Relaxed structures: P-62m Pd2Si(10-10) on Immm CsS(011)

4 cells of Pd2Si(10-10) on 3 of CsS(011), with [1-210] along [11-1]; the film is strained by +0.7% and −2.5% in the plane and +1.4% along its normal. The learned potential PET-MAD placed the film on the substrate, for up to three pairs of terminations. DFT then relaxed up to 6 Å on each side of the interface, with the rest of the substrate held and the rest of the film rigid, and the same atoms of each slab alone.

The interface (24 Cs, 72 Pd, 24 S and 36 Si atoms), relaxed in r2SCAN+rVV10:
156
Lattice="2.5659 5.7597 0 -12.8294 5.7597 0 0 0 50.4" pbc="T T F"
Cs -5.136 2.55 6.611
Cs -0.004 2.55 6.611
Cs -7.702 8.31 6.611
S -10.271 6.061 7.114
S -5.139 6.061 7.114
S -0.007 6.061 7.114
S -2.573 1.634 8.76
S -10.27 7.394 8.76
S -5.139 7.394 8.76
Cs -7.705 5.11 9.262
Cs -2.573 5.11 9.262
Cs -10.271 10.87 9.262
Cs -2.566 1.47 12.257
Cs -10.264 7.229 12.257
Cs -5.132 7.229 12.257
S -7.698 4.945 12.777
S -2.566 4.945 12.777
S -10.264 10.705 12.777
S 0 0.525 14.401
S -7.698 6.285 14.401
S -2.566 6.285 14.401
Cs -5.132 4.001 14.921
Cs 0 4.001 14.921
Cs -7.698 9.761 14.921
Cs 0 0.376 17.912
Cs -7.698 6.135 17.912
Cs -2.566 6.135 17.912
S -5.132 3.851 18.432
S 0 3.851 18.432
S -7.698 9.611 18.432
S -10.264 5.191 20.056
S -5.132 5.191 20.056
S 0 5.191 20.056
Cs -2.566 2.907 20.576
Cs -10.264 8.667 20.576
Cs -5.132 8.667 20.576
Cs -8.983 5.766 23.266
Cs -5.571 4.259 23.448
S -6.052 7.617 23.428
S -10.717 8.641 24.625
S -3.288 2.031 24.722
Cs -0.951 4.453 25.043
Cs -0.136 0.501 25.197
Cs -4.053 7.008 25.875
Cs -7.635 8.713 25.938
S -3.831 3.264 26.409
S -7.426 4.96 26.717
S -11.056 9.133 26.717
Pd 0.785 1.903 28.328
Pd -2.301 3.455 28.348
Pd -8.781 6.302 28.396
Pd -5.527 4.898 28.455
Si -4.585 2.666 28.635
Si -1.46 1.23 28.657
Si -7.817 4.053 28.693
Si -11.027 5.537 28.664
Pd 0.199 4.825 28.814
Pd -9.479 9.153 28.784
Pd -2.981 6.267 28.921
Pd -6.211 7.67 28.976
Pd 2.492 5.687 30.281
Pd -0.693 7.1 30.319
Pd -3.896 8.533 30.335
Pd -7.181 9.984 30.278
Si 1.49 3.453 30.405
Si -1.672 4.862 30.368
Si -4.909 6.278 30.44
Si -8.164 7.756 30.379
Pd -0.77 2.643 30.545
Pd -3.957 4.07 30.55
Pd -7.233 5.513 30.598
Pd -10.417 6.969 30.554
Pd 0.256 4.963 31.925
Pd -2.943 6.38 31.936
Pd -6.179 7.821 31.934
Pd -9.378 9.288 31.909
Si -1.406 1.317 32.391
Si -4.581 2.73 32.383
Si -7.811 4.154 32.405
Si -10.995 5.62 32.399
Pd 1.021 2.372 32.735
Pd -2.184 3.787 32.723
Pd -5.396 5.22 32.728
Pd -8.62 6.697 32.745
Pd 2.267 5.169 33.897
Pd -0.941 6.608 33.897
Pd -4.148 8.048 33.897
Pd -7.355 9.488 33.897
Si -0.1 4.184 34.222
Si -3.307 5.624 34.222
Si -6.515 7.064 34.222
Si -9.722 8.504 34.222
Pd -1.046 2.045 34.62
Pd -4.253 3.485 34.62
Pd -7.461 4.925 34.62
Pd -10.668 6.365 34.62
Si 0.221 0.569 36.123
Si -2.986 2.009 36.123
Pd 1.231 2.828 36.123
Si -6.193 3.449 36.123
Pd -1.976 4.268 36.123
Si -9.401 4.889 36.123
Pd 0.505 5.523 36.123
Pd -5.184 5.708 36.123
Pd -2.702 6.963 36.123
Pd -8.391 7.148 36.123
Pd -5.909 8.403 36.123
Pd -9.117 9.843 36.123
Pd -1.047 2.045 37.626
Pd -4.254 3.485 37.626
Pd -7.462 4.925 37.626
Pd -10.669 6.364 37.626
Si -0.1 4.184 38.024
Si -3.307 5.624 38.024
Si -6.514 7.064 38.024
Si -9.722 8.504 38.024
Pd 2.267 5.169 38.348
Pd -0.94 6.608 38.348
Pd -4.147 8.048 38.348
Pd -7.355 9.488 38.348
Pd 1.003 2.328 39.51
Pd -2.204 3.768 39.51
Pd -5.412 5.208 39.51
Pd -8.619 6.648 39.51
Si -1.389 1.281 39.852
Si -4.596 2.721 39.852
Si -7.804 4.161 39.852
Si -11.011 5.601 39.852
Pd 0.238 4.931 40.299
Pd -2.969 6.371 40.299
Pd -6.176 7.811 40.299
Pd -9.384 9.251 40.299
Pd -0.782 2.641 41.669
Pd -3.99 4.081 41.669
Pd -7.197 5.521 41.669
Pd -10.405 6.96 41.669
Si 1.494 3.429 41.84
Si -1.713 4.869 41.84
Si -4.921 6.309 41.84
Si -8.128 7.749 41.84
Pd 2.487 5.659 41.87
Pd -0.72 7.099 41.87
Pd -3.928 8.539 41.87
Pd -7.135 9.978 41.87
Pd 0.189 4.819 43.337
Pd -3.019 6.259 43.337
Pd -6.226 7.699 43.337
Pd -9.433 9.139 43.337
Si -1.415 1.225 43.572
Si -4.622 2.665 43.572
Si -7.83 4.105 43.572
Si -11.037 5.545 43.572
Pd 0.835 1.954 43.816
Pd -2.372 3.394 43.816
Pd -5.579 4.834 43.816
Pd -8.787 6.274 43.816

The strained slab of P-62m Pd2Si(10-10) alone (72 Pd and 36 Si atoms), relaxed in r2SCAN+rVV10:
108
Lattice="2.5659 5.7597 0 -12.8294 5.7597 0 0 0 28.8" pbc="T T F"
Pd 0.831 1.922 6.715
Pd -2.377 3.361 6.715
Pd -5.584 4.801 6.715
Pd -8.791 6.241 6.715
Si -1.424 1.188 6.955
Si -4.631 2.628 6.955
Si -7.838 4.068 6.955
Si -11.046 5.508 6.955
Pd 0.186 4.795 7.175
Pd -3.022 6.234 7.175
Pd -6.229 7.674 7.175
Pd -9.436 9.114 7.175
Pd 2.486 5.641 8.625
Pd -0.721 7.081 8.625
Pd -3.928 8.521 8.625
Pd -7.135 9.961 8.625
Si 1.488 3.399 8.663
Si -1.719 4.838 8.663
Si -4.926 6.278 8.663
Si -8.134 7.718 8.663
Pd -0.791 2.604 8.861
Pd -3.998 4.043 8.861
Pd -7.206 5.483 8.861
Pd -10.413 6.923 8.861
Pd 0.245 4.93 10.198
Pd -2.962 6.37 10.198
Pd -6.169 7.81 10.198
Pd -9.377 9.25 10.198
Si -1.387 1.27 10.687
Si -4.595 2.71 10.687
Si -7.802 4.15 10.687
Si -11.01 5.59 10.687
Pd 1.018 2.345 11.009
Pd -2.189 3.785 11.009
Pd -5.397 5.225 11.009
Pd -8.604 6.665 11.009
Pd 2.271 5.16 12.174
Pd -0.937 6.6 12.174
Pd -4.144 8.039 12.174
Pd -7.351 9.479 12.174
Si -0.096 4.175 12.499
Si -3.303 5.615 12.499
Si -6.511 7.055 12.499
Si -9.718 8.495 12.499
Pd -1.042 2.036 12.897
Pd -4.25 3.476 12.897
Pd -7.457 4.916 12.897
Pd -10.664 6.356 12.897
Si 0.225 0.56 14.4
Si -2.982 2 14.4
Pd 1.235 2.819 14.4
Si -6.189 3.44 14.4
Pd -1.973 4.259 14.4
Si -9.397 4.88 14.4
Pd 0.509 5.515 14.4
Pd -5.18 5.699 14.4
Pd -2.698 6.955 14.4
Pd -8.387 7.139 14.4
Pd -5.905 8.395 14.4
Pd -9.113 9.834 14.4
Pd -1.043 2.036 15.904
Pd -4.251 3.476 15.904
Pd -7.458 4.916 15.904
Pd -10.665 6.356 15.904
Si -0.096 4.175 16.302
Si -3.303 5.615 16.302
Si -6.511 7.055 16.302
Si -9.718 8.495 16.302
Pd 2.271 5.16 16.626
Pd -0.936 6.6 16.626
Pd -4.143 8.04 16.626
Pd -7.351 9.479 16.626
Pd 1.007 2.319 17.788
Pd -2.2 3.759 17.788
Pd -5.408 5.199 17.788
Pd -8.615 6.639 17.788
Si -1.385 1.272 18.129
Si -4.593 2.712 18.129
Si -7.8 4.152 18.129
Si -11.007 5.592 18.129
Pd 0.242 4.922 18.576
Pd -2.965 6.362 18.576
Pd -6.172 7.802 18.576
Pd -9.38 9.242 18.576
Pd -0.779 2.632 19.946
Pd -3.986 4.072 19.946
Pd -7.193 5.512 19.946
Pd -10.401 6.952 19.946
Si 1.498 3.42 20.117
Si -1.71 4.86 20.117
Pd 2.491 5.65 20.148
Si -4.917 6.3 20.117
Pd -0.716 7.09 20.148
Si -8.124 7.74 20.117
Pd -3.924 8.53 20.148
Pd -7.131 9.97 20.148
Pd 0.193 4.81 21.614
Pd -3.015 6.25 21.614
Pd -6.222 7.69 21.614
Pd -9.43 9.13 21.614
Si -1.411 1.216 21.849
Si -4.618 2.656 21.849
Si -7.826 4.096 21.849
Si -11.033 5.536 21.849
Pd 0.839 1.945 22.093
Pd -2.368 3.385 22.093
Pd -5.575 4.825 22.093
Pd -8.783 6.265 22.093

The interface (24 Cs, 72 Pd, 24 S and 36 Si atoms), relaxed in r2SCAN+rVV10:
156
Lattice="2.5659 5.7597 0 -12.8294 5.7597 0 0 0 51.2" pbc="T T F"
Cs -5.136 2.55 6.754
Cs -0.004 2.55 6.754
Cs -7.702 8.31 6.754
S -10.271 6.061 7.256
S -5.139 6.061 7.256
S -0.007 6.061 7.256
S -2.573 1.634 8.903
S -10.27 7.394 8.903
S -5.139 7.394 8.903
Cs -7.705 5.11 9.405
Cs -2.573 5.11 9.405
Cs -10.271 10.87 9.405
Cs -2.566 1.47 12.4
Cs -10.264 7.229 12.4
Cs -5.132 7.229 12.4
S -7.698 4.945 12.92
S -2.566 4.945 12.92
S -10.264 10.705 12.92
S 0 0.525 14.544
S -7.698 6.285 14.544
S -2.566 6.285 14.544
Cs -5.132 4.001 15.064
Cs 0 4.001 15.064
Cs -7.698 9.761 15.064
Cs 0 0.376 18.055
Cs -7.698 6.135 18.055
Cs -2.566 6.135 18.055
S -5.132 3.851 18.575
S 0 3.851 18.575
S -7.698 9.611 18.575
S -10.264 5.191 20.199
S -5.132 5.191 20.199
S 0 5.191 20.199
Cs -2.566 2.907 20.719
Cs -10.264 8.667 20.719
Cs -5.132 8.667 20.719
Cs -10.25 5.009 23.626
Cs -5.47 4.885 23.715
S -5.305 8.254 23.92
Cs -0.124 5.065 23.986
S -10.466 8.705 24.174
S -2.717 3.006 25.262
Cs -7.795 7.674 26.001
Cs 0.208 1.341 26.126
Cs -3.168 7.379 26.216
S -2.35 4.023 27.106
S -7.826 4.337 27.265
S -9.377 9.969 27.981
Pd -0.959 3.212 28.86
Pd -3.908 4.57 28.884
Pd -7.069 6.032 28.988
Pd -10.323 7.719 28.978
Si -8.106 3.871 29.303
Si -1.802 1.106 29.427
Si -4.867 2.512 29.505
Si -11.239 5.585 29.479
Pd 1.504 4.541 29.665
Pd -1.48 5.953 29.655
Pd -4.615 7.316 29.679
Pd -7.786 8.712 29.728
Pd 0.309 1.504 30.77
Pd -9.203 5.78 30.804
Pd -5.949 4.332 30.855
Pd -2.803 2.988 30.974
Si -0.424 3.934 31.104
Si -3.68 5.369 31.138
Si -6.846 6.851 31.144
Si -10.075 8.272 31.223
Pd -5.855 8.957 31.638
Pd -9.137 10.417 31.619
Pd 0.461 6.076 31.695
Pd -2.677 7.468 31.709
Si -0.119 0.368 33.105
Pd -0.989 2.613 33.077
Si -6.517 3.255 33.124
Pd -4.256 4.067 33.111
Si -9.724 4.691 33.088
Pd -7.442 5.51 33.06
Pd -4.973 6.736 33.139
Pd -10.671 6.921 33.07
Pd -8.187 8.195 33.087
Si -3.302 1.828 33.157
Pd 1.462 3.849 33.15
Pd -1.771 5.266 33.202
Pd 0.521 6.104 34.6
Pd -2.686 7.544 34.6
Pd -5.893 8.984 34.6
Pd -9.101 10.424 34.6
Si -0.426 3.964 34.998
Si -3.633 5.404 34.998
Si -6.841 6.844 34.998
Si -10.048 8.284 34.998
Pd 0.414 1.54 35.322
Pd -2.793 2.98 35.322
Pd -6.001 4.42 35.322
Pd -9.208 5.86 35.322
Pd 1.698 4.42 36.547
Pd -1.51 5.86 36.547
Pd -4.717 7.3 36.547
Pd -7.924 8.74 36.547
Si -1.709 1.085 36.872
Si -4.916 2.525 36.872
Si -8.124 3.965 36.872
Si -11.331 5.404 36.872
Pd -0.763 3.224 37.27
Pd -3.97 4.664 37.27
Pd -7.177 6.104 37.27
Pd -10.385 7.543 37.27
Pd 0.168 1.001 38.773
Pd -3.04 2.441 38.773
Si 1.177 3.259 38.772
Pd -6.247 3.881 38.773
Si -2.03 4.699 38.772
Pd -9.454 5.321 38.773
Pd 0.252 5.505 38.773
Si -5.237 6.139 38.772
Pd -2.956 6.945 38.773
Si -8.445 7.579 38.772
Pd -6.163 8.385 38.773
Pd -9.37 9.825 38.773
Pd -0.757 3.238 40.289
Pd -3.965 4.678 40.289
Pd -7.172 6.118 40.289
Pd -10.379 7.558 40.289
Si -1.711 1.088 40.65
Si -4.919 2.528 40.65
Si -8.126 3.968 40.65
Si -11.334 5.408 40.65
Pd 1.716 4.469 40.946
Pd -1.492 5.909 40.946
Pd -4.699 7.349 40.946
Pd -7.907 8.789 40.946
Pd 0.386 1.483 42.183
Pd -2.821 2.923 42.183
Pd -6.028 4.363 42.183
Pd -9.236 5.803 42.183
Si -0.471 3.877 42.581
Si -3.679 5.316 42.581
Si -6.886 6.756 42.581
Si -10.093 8.196 42.581
Pd 0.497 6.054 42.911
Pd -2.71 7.494 42.911
Pd -5.917 8.934 42.911
Pd -9.125 10.374 42.911
Pd 1.392 3.74 44.104
Pd -1.815 5.18 44.104
Pd -5.023 6.62 44.104
Pd -8.23 8.06 44.104
Si -0.165 0.251 44.374
Si -3.372 1.691 44.374
Si -6.579 3.13 44.374
Si -9.787 4.57 44.374
Pd -1.113 2.436 44.461
Pd -4.321 3.876 44.461
Pd -7.528 5.316 44.461
Pd -10.735 6.756 44.461

The strained slab of P-62m Pd2Si(10-10) alone (72 Pd and 36 Si atoms), relaxed in r2SCAN+rVV10:
108
Lattice="2.5659 5.7597 0 -12.8294 5.7597 0 0 0 28.8" pbc="T T F"
Pd -0.846 3.292 6.673
Pd -3.862 4.643 6.671
Pd -7.262 6.17 6.672
Pd -10.277 7.525 6.672
Si -1.663 1.098 7.096
Si -4.948 2.571 7.097
Si -8.075 3.975 7.097
Si -11.36 5.451 7.097
Pd 1.745 4.537 7.28
Pd -1.417 6.086 7.285
Pd -4.672 7.412 7.282
Pd -7.829 8.964 7.285
Pd 0.411 1.533 8.549
Pd -6.003 4.416 8.55
Pd -2.84 2.876 8.567
Pd -9.255 5.756 8.567
Si -0.451 3.937 8.836
Si -3.627 5.364 8.834
Si -6.868 6.819 8.835
Si -10.044 8.244 8.835
Pd 0.528 6.03 9.338
Pd -2.749 7.501 9.339
Pd -5.885 8.91 9.338
Pd -9.163 10.38 9.339
Si -0.109 0.372 10.802
Si -3.326 1.79 10.778
Pd -1.043 2.609 10.76
Si -6.523 3.252 10.802
Pd -4.237 4.044 10.76
Si -9.741 4.67 10.778
Pd -1.768 5.286 10.792
Pd -7.458 5.489 10.76
Pd -10.652 6.924 10.76
Pd -8.182 8.166 10.793
Pd 1.432 3.831 10.869
Pd -4.983 6.711 10.871
Pd 0.517 6.098 12.275
Pd -2.691 7.537 12.275
Pd -5.898 8.977 12.275
Pd -9.105 10.417 12.275
Si -0.431 3.958 12.672
Si -3.638 5.398 12.672
Si -6.845 6.838 12.672
Si -10.053 8.278 12.672
Pd 0.409 1.534 12.996
Pd -2.798 2.974 12.996
Pd -6.005 4.414 12.996
Pd -9.213 5.854 12.996
Pd 1.693 4.414 14.221
Pd -1.514 5.854 14.221
Pd -4.722 7.294 14.221
Pd -7.929 8.733 14.221
Si -1.714 1.078 14.546
Si -4.921 2.518 14.546
Si -8.128 3.958 14.546
Si -11.336 5.398 14.546
Pd -0.767 3.217 14.944
Pd -3.975 4.657 14.944
Pd -7.182 6.097 14.944
Pd -10.389 7.537 14.944
Pd 0.163 0.994 16.447
Pd -3.044 2.434 16.447
Si 1.173 3.253 16.447
Pd -6.252 3.874 16.447
Si -2.035 4.693 16.447
Pd -9.459 5.314 16.447
Pd 0.247 5.499 16.447
Si -5.242 6.133 16.447
Pd -2.96 6.939 16.447
Si -8.449 7.573 16.447
Pd -6.168 8.379 16.447
Pd -9.375 9.819 16.447
Pd -0.762 3.232 17.964
Pd -3.969 4.672 17.964
Pd -7.177 6.112 17.964
Pd -10.384 7.552 17.964
Si -1.716 1.082 18.325
Si -4.923 2.522 18.325
Si -8.131 3.962 18.325
Si -11.338 5.402 18.325
Pd 1.711 4.463 18.62
Pd -1.496 5.903 18.62
Pd -4.704 7.343 18.62
Pd -7.911 8.783 18.62
Pd 0.382 1.477 19.857
Pd -2.825 2.917 19.857
Pd -6.033 4.357 19.857
Pd -9.24 5.797 19.857
Si -0.476 3.87 20.256
Si -3.683 5.31 20.256
Si -6.891 6.75 20.256
Si -10.098 8.19 20.256
Pd 0.493 6.048 20.586
Pd -2.715 7.488 20.586
Pd -5.922 8.928 20.586
Pd -9.129 10.367 20.586
Pd 1.387 3.734 21.778
Pd -1.82 5.174 21.778
Pd -5.027 6.614 21.778
Pd -8.235 8.054 21.778
Si -0.169 0.244 22.049
Si -3.377 1.684 22.049
Si -6.584 3.124 22.049
Si -9.791 4.564 22.049
Pd -1.118 2.43 22.135
Pd -4.325 3.87 22.135
Pd -7.533 5.309 22.135
Pd -10.74 6.749 22.135

The interface (24 Cs, 72 Pd, 24 S and 36 Si atoms), relaxed in r2SCAN+rVV10:
156
Lattice="2.5659 5.7597 0 -12.8294 5.7597 0 0 0 50.4" pbc="T T F"
Cs -5.136 2.55 6.527
Cs -0.004 2.55 6.527
Cs -7.702 8.31 6.527
S -10.271 6.061 7.03
S -5.139 6.061 7.03
S -0.007 6.061 7.03
S -2.573 1.634 8.676
S -10.27 7.394 8.676
S -5.139 7.394 8.676
Cs -7.705 5.11 9.178
Cs -2.573 5.11 9.178
Cs -10.271 10.87 9.178
Cs -2.566 1.47 12.173
Cs -10.264 7.229 12.173
Cs -5.132 7.229 12.173
S -7.698 4.945 12.693
S -2.566 4.945 12.693
S -10.264 10.705 12.693
S 0 0.525 14.317
S -7.698 6.285 14.317
S -2.566 6.285 14.317
Cs -5.132 4.001 14.837
Cs 0 4.001 14.837
Cs -7.698 9.761 14.837
Cs 0 0.376 17.828
Cs -7.698 6.135 17.828
Cs -2.566 6.135 17.828
S -5.132 3.851 18.348
S 0 3.851 18.348
S -7.698 9.611 18.348
S -10.264 5.191 19.972
S -5.132 5.191 19.972
S 0 5.191 19.972
Cs -2.566 2.907 20.492
Cs -10.264 8.667 20.492
Cs -5.132 8.667 20.492
Cs -5.877 4.643 23.438
Cs -9.822 5.205 23.362
S -6.072 7.916 23.448
Cs -0.692 5.141 23.524
S -3.131 2.692 24.095
S -10.371 9.788 24.329
Cs -0.119 1.763 25.33
Cs -3.598 7.219 25.463
S -2.976 3.819 25.897
Cs -8.193 7.793 25.856
S 1.892 4.332 26.367
S -8.384 4.396 26.728
Pd -3.299 2.876 28.134
Si -9.515 10.79 28.334
Pd -6.51 4.406 28.409
Pd -9.836 5.828 28.372
Pd -0.14 1.478 28.484
Si 0.162 6.459 28.513
Si -2.981 7.979 28.618
Pd -10.547 8.575 28.589
Si -6.311 9.281 28.646
Pd -0.818 4.221 28.743
Pd -3.983 5.648 28.817
Pd -7.314 7.05 29.017
Pd -8.282 9.438 29.937
Pd 1.49 5.088 29.973
Pd -1.693 6.551 29.993
Pd -4.906 7.952 29.988
Si 0.531 2.925 30.327
Si -2.645 4.322 30.282
Si -5.85 5.742 30.341
Si -9.322 7.294 30.284
Pd -1.874 2.003 30.659
Pd -4.996 3.416 30.667
Pd -8.313 4.806 30.702
Pd -11.489 6.261 30.716
Pd -0.521 4.913 31.927
Pd -3.727 6.388 31.947
Pd -6.932 7.891 31.957
Pd -10.171 9.23 31.951
Si 1.814 5.882 32.242
Si -7.832 10.216 32.231
Si -1.359 7.322 32.266
Si -4.593 8.776 32.251
Pd 0.189 2.261 32.611
Pd -2.993 3.716 32.614
Pd -6.213 5.16 32.611
Pd -9.404 6.591 32.6
Pd -2.074 1.477 34.128
Pd -5.281 2.917 34.128
Si -1.065 3.736 34.128
Pd -8.489 4.357 34.128
Pd 1.217 4.542 34.128
Si -4.272 5.176 34.128
Pd -11.696 5.797 34.128
Pd -1.99 5.982 34.128
Si -7.479 6.616 34.128
Pd -5.197 7.421 34.128
Si -10.687 8.056 34.128
Pd -8.405 8.861 34.128
Pd 0.204 2.261 35.632
Pd -3.003 3.701 35.632
Pd -6.211 5.141 35.632
Pd -9.418 6.58 35.632
Si 1.822 5.881 36.029
Si -1.385 7.321 36.029
Si -4.592 8.761 36.029
Si -7.8 10.201 36.029
Pd -0.545 4.897 36.354
Pd -3.752 6.337 36.354
Pd -6.959 7.777 36.354
Pd -10.167 9.216 36.354
Pd -1.827 2.017 37.578
Pd -5.034 3.457 37.578
Pd -8.242 4.897 37.578
Pd -11.449 6.337 37.578
Si 0.54 3.001 37.903
Si -2.668 4.441 37.903
Si -5.875 5.881 37.903
Si -9.082 7.321 37.903
Pd 1.486 5.14 38.301
Pd -1.722 6.58 38.301
Pd -4.929 8.02 38.301
Pd -8.136 9.46 38.301
Pd -0.802 4.322 39.733
Pd -4.009 5.762 39.733
Pd -7.217 7.202 39.733
Pd -10.424 8.642 39.733
Pd -0.066 1.654 39.819
Pd -3.273 3.094 39.819
Pd -6.481 4.534 39.819
Pd -9.688 5.973 39.819
Si 0.219 6.613 39.77
Si -2.989 8.053 39.77
Si -6.196 9.493 39.77
Si -9.403 10.933 39.77
Pd 1.468 5.098 41.219
Pd -1.739 6.538 41.219
Pd -4.946 7.978 41.219
Pd -8.153 9.418 41.219
Si 0.534 2.982 41.731
Si -2.674 4.423 41.731
Si -5.881 5.862 41.731
Si -9.088 7.302 41.731
Pd -1.852 1.96 42.026
Pd -5.06 3.4 42.026
Pd -8.267 4.84 42.026
Pd -11.474 6.28 42.026
Pd -0.472 5.069 43.228
Pd -3.679 6.51 43.228
Pd -6.887 7.949 43.228
Pd -10.094 9.389 43.228
Si 1.839 5.926 43.472
Si -1.369 7.366 43.472
Si -4.576 8.806 43.472
Si -7.783 10.246 43.472
Pd 0.231 2.314 43.904
Pd -2.977 3.754 43.904
Pd -6.184 5.194 43.904
Pd -9.392 6.634 43.904

The strained slab of P-62m Pd2Si(10-10) alone (72 Pd and 36 Si atoms), relaxed in r2SCAN+rVV10:
108
Lattice="2.5659 5.7597 0 -12.8294 5.7597 0 0 0 28.8" pbc="T T F"
Pd -0.157 1.471 6.634
Pd -3.364 2.911 6.634
Pd -6.571 4.351 6.634
Pd -9.779 5.791 6.634
Si 0.144 6.47 6.756
Si -3.063 7.91 6.756
Si -6.271 9.35 6.756
Si -9.478 10.79 6.755
Pd -0.859 4.216 7.052
Pd -4.067 5.656 7.051
Pd -7.274 7.096 7.052
Pd -10.481 8.536 7.051
Pd 1.456 5.091 8.21
Pd -1.752 6.531 8.21
Pd -4.959 7.971 8.21
Pd -8.167 9.411 8.21
Si 0.475 2.889 8.546
Si -2.733 4.329 8.546
Si -5.94 5.769 8.546
Si -9.148 7.209 8.545
Pd -1.874 1.938 8.922
Pd -5.081 3.378 8.922
Pd -8.288 4.818 8.921
Pd -11.495 6.258 8.921
Pd -0.546 4.92 10.163
Pd -3.753 6.36 10.163
Pd -6.961 7.8 10.163
Pd -10.168 9.239 10.163
Si 1.806 5.872 10.478
Si -1.402 7.312 10.478
Si -4.61 8.752 10.478
Si -7.817 10.192 10.478
Pd 0.192 2.258 10.841
Pd -3.015 3.698 10.841
Pd -6.222 5.138 10.841
Pd -9.43 6.578 10.841
Pd -2.088 1.464 12.356
Pd -5.295 2.904 12.356
Si -1.078 3.723 12.355
Pd -8.502 4.344 12.356
Pd 1.204 4.528 12.356
Si -4.285 5.163 12.355
Pd -11.71 5.784 12.356
Pd -2.004 5.968 12.356
Si -7.493 6.603 12.355
Pd -5.211 7.408 12.356
Si -10.7 8.043 12.355
Pd -8.418 8.848 12.356
Pd 0.19 2.247 13.859
Pd -3.017 3.687 13.859
Pd -6.224 5.127 13.859
Pd -9.432 6.567 13.859
Si 1.809 5.868 14.257
Si -1.399 7.308 14.257
Si -4.606 8.748 14.257
Si -7.813 10.188 14.257
Pd -0.558 4.883 14.581
Pd -3.766 6.323 14.581
Pd -6.973 7.763 14.581
Pd -10.181 9.203 14.581
Pd -1.841 2.003 15.805
Pd -5.048 3.443 15.805
Pd -8.255 4.883 15.805
Pd -11.463 6.323 15.805
Si 0.526 2.988 16.13
Si -2.681 4.428 16.13
Si -5.889 5.868 16.13
Si -9.096 7.308 16.13
Pd 1.472 5.127 16.528
Pd -1.735 6.567 16.528
Pd -4.942 8.007 16.528
Pd -8.15 9.447 16.528
Pd -0.08 1.64 18.046
Pd -3.287 3.08 18.046
Pd -0.816 4.309 17.96
Pd -6.494 4.52 18.046
Pd -4.023 5.749 17.96
Pd -9.702 5.96 18.046
Si 0.205 6.6 17.998
Pd -7.23 7.189 17.96
Si -3.002 8.04 17.998
Pd -10.438 8.628 17.96
Si -6.21 9.48 17.998
Si -9.417 10.92 17.998
Pd 1.455 5.085 19.446
Pd -1.752 6.525 19.446
Pd -4.96 7.965 19.446
Pd -8.167 9.405 19.446
Si 0.52 2.969 19.958
Si -2.687 4.409 19.958
Si -5.895 5.849 19.958
Si -9.102 7.289 19.958
Pd -1.866 1.946 20.253
Pd -5.073 3.386 20.253
Pd -8.28 4.826 20.253
Pd -11.488 6.266 20.253
Pd -0.486 5.056 21.456
Pd -3.693 6.496 21.456
Pd -6.9 7.936 21.456
Pd -10.107 9.376 21.456
Si 1.825 5.913 21.699
Si -1.382 7.353 21.699
Si -4.59 8.793 21.699
Si -7.797 10.232 21.699
Pd 0.217 2.301 22.132
Pd -2.99 3.741 22.132
Pd -6.198 5.181 22.132
Pd -9.405 6.621 22.132
